Relaxed structures from a DFT study of these cases:
- a Ge dangling bond (backed by two Ge and one O) with added Cl near the interface of Al2O3 on Ge(001)
- a Ge dangling bond (backed by two Ge and one O) near the interface of Al2O3 on Ge(001)

They can include metastable forms and reference structures, such as a clean host or a free molecule. Learned potentials proposed many of the starting structures, and made any amorphous part.

A periodic cell (Al52ClGe96H3O90), relaxed in r2SCAN:
242
Lattice="11.3521 0 0 0 11.3521 0 0.9681 0.4424 29.8057" pbc="T T T"
O 8.532 8.752 0.093
Ge 5.033 10.582 0.422
Ge 2.074 1.97 0.527
Ge 4.404 4.235 0.479
Ge 7.493 1.431 0.684
Ge 10.608 4.888 0.73
Ge 1.088 6.549 0.807
Ge 7.471 7.451 0.845
Ge 9.891 9.715 0.88
Ge 3.376 0.336 1.892
Ge 5.993 2.947 1.912
Ge 0.316 3.05 1.92
Ge 3.097 5.756 1.948
Ge 5.847 8.815 1.981
Ge 8.87 5.867 2.105
Ge 0.263 8.484 2.068
Ge 8.793 0.079 2.187
Ge 1.782 10.136 3.215
Ge 4.489 7.267 3.33
Ge 10.307 1.567 3.385
Ge 7.362 4.42 3.366
Ge 4.662 1.609 3.499
Ge 1.785 4.322 3.46
Ge 7.358 10.016 3.539
Ge 10.215 7.246 3.62
Ge 0.393 0.152 4.772
Ge 8.829 2.991 4.778
Ge 5.964 5.87 4.776
Ge 3.114 8.7 4.759
Ge 6.013 0.148 4.906
Ge 3.191 2.964 4.9
Ge 0.346 5.765 4.863
Ge 8.801 8.666 4.969
Ge 4.591 4.445 6.25
Ge 10.251 4.379 6.246
Ge 1.73 7.261 6.229
Ge 4.556 10.068 6.238
Ge 10.285 10.125 6.246
Ge 1.766 1.538 6.282
Ge 7.449 1.581 6.268
Ge 7.379 7.216 6.3
Ge 3.179 0.121 7.683
Ge 8.879 0.18 7.684
Ge 0.318 2.979 7.663
Ge 6.013 3.011 7.659
Ge 8.847 5.8 7.668
Ge 3.163 5.855 7.654
Ge 0.312 8.663 7.656
Ge 5.98 8.676 7.676
Ge 4.603 1.565 9.085
Ge 10.274 1.596 9.112
Ge 1.745 4.417 9.079
Ge 7.449 4.39 9.085
Ge 10.255 7.235 9.098
Ge 4.569 7.263 9.077
Ge 1.738 10.07 9.064
Ge 7.439 10.092 9.086
Ge 6.026 5.844 10.428
Ge 0.366 0.17 10.463
Ge 6.058 0.189 10.522
Ge 3.134 2.952 10.492
Ge 8.844 2.989 10.536
Ge 11.692 5.83 10.536
Ge 3.14 8.666 10.477
Ge 8.851 8.665 10.519
Ge 4.621 4.4 11.786
Ge 4.553 10.108 11.84
Ge 7.394 7.224 11.906
Ge 10.296 10.155 11.866
Ge 1.721 1.536 11.98
Ge 7.48 1.577 12.012
Ge 10.291 4.372 11.954
Ge 1.756 7.293 11.959
Ge 3.239 5.78 13.219
Ge 5.934 8.696 13.238
Ge 5.987 3.071 13.301
Ge 8.852 5.818 13.31
Ge 11.721 8.835 13.337
Ge 11.589 2.86 13.447
Ge 3.206 11.475 13.366
Ge 8.996 11.52 13.408
Ge 1.863 4.302 14.593
Ge 10.189 7.438 14.603
Ge 7.374 10.113 14.578
Ge 4.691 1.532 14.72
Ge 4.61 7.197 14.68
Ge 7.517 4.321 14.779
Ge 1.753 10.229 14.952
Ge 10.14 1.637 15.16
Ge 11.744 5.928 15.596
Ge 6.471 0.494 15.974
Ge 6.35 6.058 16.001
Ge 2.856 8.267 16.017
Ge 8.546 8.62 16.042
Ge 3.142 2.812 16.125
Ge 7.936 2.474 16.415
Ge 0.598 0.473 16.604
O 1.492 7.057 16.576
O 7.591 7.2 16.674
Cl 10.397 4.776 16.837
O 1.778 1.963 17.117
H 5.949 11.46 17.343
O 6.406 3.149 17.388
O 9.002 9.623 17.379
O 3.632 3.575 17.645
O 5.801 5.873 17.712
O 3.279 8.171 17.769
O 6.016 8.993 17.766
O 8.702 2.278 18.103
O 11.784 10.943 18.085
Al 5.273 4.256 18.415
Al 1.849 7.01 18.378
Al 6.567 7.434 18.485
Al 1.823 3.239 18.578
O 1.877 5.249 18.709
Al 4.573 8.97 18.695
Al 7.017 2.372 18.998
O 11.424 3.098 19.073
Al 8.545 9.43 19.058
O 5.721 1.242 19.171
O 1.198 8.268 19.299
O 8.06 7.746 19.368
Al 11.716 9.763 19.425
O 10.392 6.045 19.513
Al 9.866 2.203 19.59
O 5.166 7.686 19.715
O 6.589 3.917 19.753
O 4.387 4.818 19.846
O 4.313 10.336 19.81
O 10.098 9.173 19.893
O 7.621 10.608 19.979
Al 11.055 4.605 20.136
Al 5.923 11.223 20.132
O 2.508 3.067 20.21
Al 2.713 4.972 20.321
O 8.026 1.837 20.382
Al 9.751 7.395 20.351
O 10.195 0.651 20.563
O 1.32 10.696 20.725
O 9.761 3.593 20.819
O 2.948 6.65 21.031
Al 3.055 10.476 21.094
Al 5.61 4.415 21.159
O 1.066 5.005 21.224
Al 4.551 7.504 21.366
Al 8.41 11.632 21.361
Al 11.558 0.437 21.665
Al 8.339 3.047 21.656
Al 2.706 2.406 21.847
O 5.609 6.081 21.802
O 8.716 7.025 21.847
O 11.132 7.43 21.766
Al 1.361 6.662 21.864
O 6.211 11.473 21.913
O 3.437 0.659 21.982
O 3.501 9.022 22.029
O 4.554 3.27 22.064
O 6.169 8.469 22.184
O 0.943 1.889 22.305
Al 7.037 6.95 22.331
O 7.231 4.183 22.372
O 8.718 1.593 22.618
O 8.433 10.297 22.678
Al 4.898 0.609 23.028
Al 9.998 7.117 23.069
Al 6.717 9.827 23.15
O 11.22 10.887 23.171
O 2.553 3.243 23.485
O 1.726 6.667 23.534
Al 4.273 3.451 23.813
Al 3.834 9.085 23.781
O 5.1 10.4 23.878
Al 0.875 2.684 24.034
O 7.377 6.418 23.993
Al 9.706 10.237 23.97
Al 7.089 4.563 24.13
O 10.364 5.786 24.225
O 9.956 8.457 24.209
O 4.823 1.819 24.304
Al 8.835 1.81 24.319
O 10.263 2.876 24.42
O 4.414 7.608 24.401
O 5.28 4.759 24.543
O 7.349 2.743 24.614
O 2.566 10.025 24.648
Al 1.015 10.905 24.564
Al 12.126 5.92 24.685
O 7.114 9.1 24.868
O 1.296 1.228 25.045
O 9.002 11.539 25.022
O 0.844 4.232 25.166
Al 9.931 4.394 25.387
Al 4.894 6.341 25.44
Al 7.644 7.451 25.403
O 11.219 10.05 25.608
O 8.15 4.698 25.695
Al 10.716 8.248 25.953
Al 5.172 1.464 26.05
O 12.023 6.972 26.114
O 6.569 11.719 26.211
Al 6.412 9.962 26.306
Al 7.297 3.235 26.367
O 9.045 7.62 26.44
Al 3.227 10.147 26.374
O 3.715 0.578 26.452
O 6.329 6.879 26.489
O 2.757 3.095 26.638
Al 2.115 1.438 26.741
O 3.763 5.878 26.72
O 5.641 2.971 26.839
Al 8.386 11.661 26.768
O 8.503 2.131 26.944
Al 0.905 3.834 26.946
O 10.444 4.041 27.046
O 2.742 8.507 26.968
O 4.862 9.596 26.977
O 1.693 10.975 27.236
Al 2.139 6.827 27.259
O 7.909 9.945 27.356
Al 11.267 10.557 27.448
O 11.94 2.161 27.488
Al 3.461 4.34 27.603
O 9.985 11.73 27.594
O 10.719 8.888 27.676
Al 10.145 2.266 27.772
O 1.769 5.08 27.859
Al 8.988 8.653 27.968
Al 6.396 6.822 28.293
Al 3.879 8.61 28.434
O 6.256 5.181 28.877
O 8.003 7.451 28.923
H 5.546 10.536 28.879
O 2.616 1.365 29.004
O 2.554 7.314 28.967
Al 2.14 11.046 29.002
O 5.247 7.788 29.082
H 10.988 5.054 29.167
O 11.777 10.793 29.312
O 9.632 2.602 29.442
O 3.959 3.779 29.364
O 3.295 9.916 29.462
O 7.337 0.75 29.663

A periodic cell (Al52ClGe96H3O90), relaxed in HSE06:
242
Lattice="11.3521 0 0 0 11.3521 0 0.9681 0.4424 29.8057" pbc="T T T"
O 8.53 8.746 0.084
Ge 5.006 10.567 0.44
Ge 2.055 1.96 0.528
Ge 4.385 4.236 0.484
Ge 7.464 1.428 0.677
Ge 10.597 4.888 0.741
Ge 1.074 6.555 0.811
Ge 7.465 7.456 0.824
Ge 9.877 9.714 0.864
Ge 3.347 0.324 1.9
Ge 5.97 2.945 1.914
Ge 0.305 3.048 1.928
Ge 3.077 5.753 1.955
Ge 5.839 8.806 1.985
Ge 8.846 5.867 2.101
Ge 0.239 8.487 2.07
Ge 8.777 0.08 2.176
Ge 1.754 10.134 3.22
Ge 4.469 7.266 3.334
Ge 10.285 1.567 3.385
Ge 7.335 4.42 3.365
Ge 4.635 1.608 3.5
Ge 1.763 4.324 3.467
Ge 7.341 10.019 3.537
Ge 10.188 7.247 3.618
Ge 0.363 0.148 4.776
Ge 8.8 2.989 4.776
Ge 5.935 5.866 4.779
Ge 3.084 8.697 4.76
Ge 5.986 0.147 4.904
Ge 3.165 2.961 4.905
Ge 0.317 5.766 4.864
Ge 8.774 8.665 4.97
Ge 10.217 4.379 6.242
Ge 1.698 7.26 6.235
Ge 4.521 10.069 6.235
Ge 1.734 1.537 6.283
Ge 7.418 1.581 6.27
Ge 4.562 4.442 6.256
Ge 7.345 7.216 6.299
Ge 10.255 10.123 6.251
Ge 3.145 0.119 7.686
Ge 8.84 0.173 7.687
Ge 0.282 2.977 7.659
Ge 5.978 3.005 7.668
Ge 3.13 5.849 7.66
Ge 8.81 5.798 7.665
Ge 0.276 8.661 7.665
Ge 5.937 8.673 7.671
Ge 4.563 1.561 9.096
Ge 10.237 1.593 9.107
Ge 1.704 4.411 9.079
Ge 7.416 4.39 9.088
Ge 10.207 7.234 9.102
Ge 4.534 7.26 9.083
Ge 1.705 10.07 9.071
Ge 7.385 10.089 9.084
Ge 5.994 5.843 10.436
Ge 6.01 0.177 10.535
Ge 11.678 0.171 10.465
Ge 3.089 2.948 10.501
Ge 8.805 2.979 10.532
Ge 11.649 5.826 10.53
Ge 3.102 8.659 10.485
Ge 8.78 8.656 10.519
Ge 4.577 4.406 11.786
Ge 10.224 10.156 11.837
Ge 10.253 4.361 11.946
Ge 7.34 7.22 11.943
Ge 4.511 10.091 11.864
Ge 1.68 1.532 11.995
Ge 7.434 1.576 12.013
Ge 1.701 7.29 11.955
Ge 3.198 5.79 13.217
Ge 5.935 3.067 13.297
Ge 8.818 5.792 13.313
Ge 5.86 8.672 13.298
Ge 11.636 8.835 13.294
Ge 3.142 11.446 13.382
Ge 8.953 11.523 13.401
Ge 11.544 2.868 13.454
Ge 1.846 4.299 14.589
Ge 10.164 7.41 14.594
Ge 7.346 10.106 14.582
Ge 4.646 1.516 14.707
Ge 7.46 4.322 14.78
Ge 4.473 7.199 14.755
Ge 1.645 10.168 14.915
Ge 10.114 1.624 15.153
Ge 11.804 5.98 15.614
Ge 6.438 0.505 15.962
Ge 6.273 6.059 15.997
Ge 8.535 8.6 16.031
Ge 3.109 2.794 16.118
Ge 2.766 8.351 16.157
Ge 7.923 2.466 16.383
Ge 0.568 0.445 16.569
O 7.46 7.258 16.658
Cl 10.396 4.78 16.793
O 1.435 7.021 16.801
O 1.765 1.915 17.085
H 5.909 11.486 17.334
O 6.382 3.137 17.382
O 9.094 9.497 17.385
O 3.585 9.092 17.467
O 3.586 3.544 17.651
O 5.8 5.843 17.724
O 8.7 2.297 18.059
O 11.718 10.982 18.072
O 6.472 9.145 18.205
Al 5.257 4.218 18.405
Al 1.833 3.127 18.59
Al 0.957 6.723 18.586
Al 6.603 7.347 18.555
Al 4.78 9.159 18.691
O 1.667 5.059 18.809
Al 7.045 2.383 18.977
Al 8.363 9.353 18.998
O 11.429 2.992 19.058
O 1.257 8.301 19.145
O 5.797 1.224 19.19
O 10.758 6.191 19.391
O 8.144 7.564 19.396
Al 11.703 9.759 19.368
Al 9.859 2.192 19.558
O 5.061 7.666 19.58
O 6.588 3.914 19.742
O 4.365 4.778 19.826
O 10.073 9.143 19.834
O 4.452 10.375 19.927
Al 11.196 4.545 20.056
O 7.715 10.626 20.061
O 2.512 2.999 20.23
Al 6.031 11.259 20.214
O 8.102 1.862 20.349
Al 2.705 4.911 20.329
Al 9.79 7.423 20.349
O 10.255 0.67 20.573
O 9.746 3.72 20.684
O 1.36 10.672 20.69
Al 5.612 4.415 21.141
O 2.943 6.563 21.079
Al 3.099 10.46 21.092
O 1.066 4.937 21.293
Al 4.517 7.479 21.265
Al 8.54 11.645 21.361
Al 8.384 3.102 21.604
Al 11.623 0.417 21.653
O 5.647 6.114 21.703
O 11.169 7.366 21.745
O 8.772 6.969 21.831
Al 2.725 2.376 21.877
Al 1.39 6.584 21.935
O 3.451 0.637 22.014
O 3.515 8.975 22.008
O 6.26 11.499 21.988
O 4.561 3.289 22.067
O 6.242 8.494 22.121
O 0.972 1.871 22.325
O 7.25 4.204 22.338
Al 7.067 6.963 22.291
O 8.796 1.66 22.575
O 8.497 10.323 22.687
Al 4.907 0.583 23.059
Al 10.033 7.09 23.069
Al 6.759 9.85 23.115
O 11.276 10.868 23.159
O 2.577 3.226 23.504
O 1.722 6.665 23.594
Al 4.297 3.44 23.814
Al 3.858 9.051 23.764
O 5.112 10.363 23.869
Al 0.897 2.673 24.05
O 7.387 6.423 23.959
Al 9.761 10.235 23.972
Al 7.105 4.569 24.1
O 10.379 5.772 24.24
O 9.998 8.443 24.187
O 4.831 1.809 24.311
Al 8.864 1.821 24.286
O 10.295 2.877 24.422
O 4.431 7.584 24.398
O 5.299 4.755 24.531
O 7.37 2.748 24.562
O 2.591 10.005 24.641
Al 1.048 10.896 24.564
Al 12.124 5.906 24.732
O 7.131 9.099 24.842
O 9.032 11.552 24.991
O 1.315 1.217 25.055
O 0.866 4.22 25.183
Al 9.934 4.377 25.389
Al 4.896 6.324 25.443
Al 7.635 7.45 25.378
O 11.219 10.05 25.586
O 8.156 4.69 25.667
Al 10.712 8.242 25.942
Al 5.176 1.451 26.053
O 12.018 6.973 26.141
O 6.58 11.713 26.173
Al 7.305 3.216 26.315
Al 6.416 9.96 26.271
O 9.038 7.622 26.414
Al 3.243 10.137 26.365
O 3.717 0.572 26.462
O 6.334 6.867 26.476
O 2.753 3.087 26.678
O 3.762 5.865 26.726
Al 8.396 11.657 26.72
Al 2.115 1.429 26.755
O 5.669 2.951 26.818
O 8.518 2.124 26.889
Al 0.902 3.823 26.958
O 10.445 4.037 27.046
O 2.757 8.5 26.968
O 4.875 9.597 26.96
O 1.69 10.962 27.224
Al 2.14 6.829 27.27
O 7.91 9.949 27.322
Al 11.26 10.559 27.432
O 11.928 2.151 27.486
Al 3.436 4.348 27.626
O 9.978 11.725 27.577
O 10.7 8.895 27.653
Al 10.133 2.258 27.758
O 1.757 5.083 27.865
Al 8.973 8.654 27.939
Al 6.387 6.82 28.283
Al 3.877 8.61 28.433
O 6.236 5.192 28.892
O 7.993 7.461 28.908
H 5.535 10.513 28.895
O 2.588 1.354 29.013
O 2.544 7.317 28.974
Al 2.13 11.033 28.99
O 5.242 7.787 29.07
H 10.98 5.045 29.176
O 11.768 10.777 29.296
O 9.584 2.589 29.415
O 3.944 3.772 29.377
O 3.29 9.915 29.453
O 7.293 0.749 29.698
